Relaxed structures: Cmcm Nb2B3(010) on Fm-3m Al(100)

4 cells of Nb2B3(010) on 5 of Al(100), with [100] along [01-3]; the film is strained by +0.7% and −4.8% in the plane and +1.2% along its normal. The learned potential PET-MAD placed the film on the substrate, for up to three pairs of terminations. DFT then relaxed up to 6 Å on each side of the interface, with the rest of the substrate held and the rest of the film rigid, and the same atoms of each slab alone.

The interface (30 Al, 48 B and 32 Nb atoms), relaxed in r2SCAN+rVV10:
110
Lattice="2.8127 5.6254 0 -5.6254 2.8127 0 0 0 43.2" pbc="T T F"
Al -1.409 1.403 6.548
Al -4.221 4.216 6.548
Al -1.409 4.216 6.548
Al 1.404 4.216 6.548
Al -1.409 7.028 6.548
Al -2.815 2.811 8.578
Al -0.002 2.811 8.578
Al -2.815 5.624 8.578
Al -0.003 5.624 8.578
Al 2.81 5.624 8.578
Al -1.407 1.406 10.592
Al -4.219 4.219 10.592
Al -1.407 4.219 10.592
Al 1.406 4.219 10.592
Al -1.407 7.031 10.592
Al 0.001 2.812 12.538
Al -2.819 2.834 12.565
Al -2.803 5.606 12.566
Al 0.02 5.635 12.569
Al 2.794 5.616 12.57
Al -1.401 7.031 14.492
Al -1.368 1.435 14.561
Al -1.373 4.178 14.56
Al 1.369 4.195 14.557
Al -4.246 4.259 14.559
Al -2.939 2.887 16.494
Al 2.747 5.493 16.484
Al -2.68 5.563 16.48
Al 0.073 5.754 16.498
Al -0.006 2.795 17.005
Nb -2.116 2.036 18.875
Nb -4.891 3.498 18.879
Nb -0.766 4.895 18.873
Nb -3.537 6.355 18.873
B -0.015 2.79 19.685
B -2.827 4.196 19.722
B 1.392 5.601 19.726
B -1.421 7.009 19.721
B -1.423 3.482 20.594
B -4.232 4.911 20.595
B -0.021 6.292 20.61
B -2.821 7.724 20.61
Nb -0.713 1.386 21.543
Nb -3.526 2.787 21.549
Nb 0.684 4.193 21.543
Nb -2.128 5.604 21.549
B -1.42 3.492 22.452
B -4.234 4.9 22.452
B -0.015 6.303 22.455
B -2.827 7.714 22.455
B -0.014 2.789 23.358
B -2.827 4.196 23.358
B 1.392 5.602 23.356
B -1.421 7.008 23.36
Nb -2.124 2.086 24.265
Nb -4.936 3.493 24.265
Nb -0.717 4.899 24.265
Nb -3.53 6.305 24.265
B -0.016 2.789 25.179
B -2.828 4.195 25.179
B 1.391 5.601 25.179
B -1.422 7.008 25.179
B -1.422 3.491 26.152
B -4.235 4.898 26.152
B -0.016 6.304 26.152
B -2.829 7.71 26.152
Nb -0.719 1.381 26.896
Nb -3.531 2.788 26.896
Nb 0.688 4.194 26.896
Nb -2.125 5.601 26.896
Nb -1.422 3.491 28.764
Nb -4.235 4.897 28.764
Nb -0.016 6.304 28.764
Nb -2.829 7.71 28.764
B -0.718 1.381 29.51
B -3.531 2.788 29.51
B 0.688 4.194 29.51
B -2.125 5.6 29.51
B -2.124 2.086 30.482
B -4.937 3.492 30.482
B -0.718 4.899 30.482
B -3.531 6.305 30.482
Nb -0.014 2.79 31.394
Nb -2.827 4.196 31.394
Nb 1.393 5.602 31.394
Nb -1.42 7.009 31.394
B -2.125 2.085 32.287
B -4.938 3.492 32.287
B -0.719 4.898 32.287
B -3.532 6.304 32.287
B -0.72 1.382 33.191
B -3.533 2.789 33.191
B 0.686 4.195 33.191
B -2.126 5.601 33.191
Nb -1.422 3.493 34.081
Nb -4.235 4.899 34.081
Nb -0.016 6.305 34.081
Nb -2.829 7.712 34.081
B -0.72 1.381 35.002
B -3.533 2.787 35.002
B 0.686 4.194 35.002
B -2.126 5.6 35.002
B -2.127 2.082 35.959
B -4.939 3.488 35.959
B -0.72 4.895 35.959
B -3.533 6.301 35.959
Nb -0.016 2.787 36.671
Nb -2.829 4.193 36.671
Nb 1.39 5.599 36.671
Nb -1.423 7.006 36.671

The strained slab of Cmcm Nb2B3(010) alone (48 B and 32 Nb atoms), relaxed in r2SCAN+rVV10:
80
Lattice="2.8127 5.6254 0 -5.6254 2.8127 0 0 0 30.72" pbc="T T F"
Nb -2.121 2.088 6.461
Nb -4.933 3.494 6.461
Nb -0.714 4.9 6.462
Nb -3.527 6.306 6.462
B -0.011 2.791 7.199
B -2.824 4.197 7.199
B 1.395 5.603 7.198
B -1.417 7.009 7.198
B -1.418 3.494 8.11
B -4.23 4.9 8.11
B -0.011 6.306 8.11
B -2.824 7.713 8.11
Nb -0.714 1.384 9.072
Nb -3.527 2.791 9.072
Nb 0.692 4.197 9.072
Nb -2.121 5.603 9.072
B -1.417 3.494 9.98
B -4.23 4.9 9.98
B -0.011 6.307 9.979
B -2.824 7.713 9.979
B -0.011 2.791 10.879
B -2.824 4.197 10.879
B 1.395 5.603 10.879
B -1.418 7.01 10.879
Nb -2.12 2.088 11.796
Nb -4.933 3.494 11.796
Nb -0.714 4.9 11.796
Nb -3.527 6.307 11.796
B -0.012 2.79 12.71
B -2.825 4.196 12.71
B 1.394 5.603 12.71
B -1.419 7.009 12.71
B -1.419 3.493 13.682
B -4.231 4.899 13.682
B -0.012 6.305 13.682
B -2.825 7.712 13.682
Nb -0.715 1.383 14.426
Nb -3.528 2.789 14.426
Nb 0.691 4.195 14.426
Nb -2.122 5.602 14.426
Nb -1.419 3.492 16.294
Nb -4.231 4.899 16.294
Nb -0.012 6.305 16.294
Nb -2.825 7.711 16.294
B -0.715 1.383 17.04
B -3.528 2.789 17.04
B 0.691 4.195 17.04
B -2.121 5.602 17.04
B -2.121 2.087 18.012
B -4.934 3.494 18.012
B -0.715 4.9 18.012
B -3.527 6.306 18.012
Nb -0.011 2.791 18.924
Nb -2.823 4.197 18.924
Nb 1.396 5.604 18.924
Nb -1.417 7.01 18.924
B -2.122 2.087 19.817
B -4.935 3.493 19.817
B -0.716 4.899 19.817
B -3.528 6.306 19.817
B -0.717 1.383 20.721
B -3.529 2.79 20.721
B 0.69 4.196 20.721
B -2.123 5.602 20.721
Nb -1.419 3.494 21.611
Nb -4.231 4.9 21.611
Nb -0.012 6.307 21.611
Nb -2.825 7.713 21.611
B -0.717 1.382 22.532
B -3.529 2.788 22.532
B 0.69 4.195 22.532
B -2.123 5.601 22.532
B -2.123 2.083 23.489
B -4.936 3.49 23.489
B -0.717 4.896 23.489
B -3.53 6.302 23.489
Nb -0.013 2.788 24.201
Nb -2.826 4.194 24.201
Nb 1.393 5.601 24.201
Nb -1.419 7.007 24.201
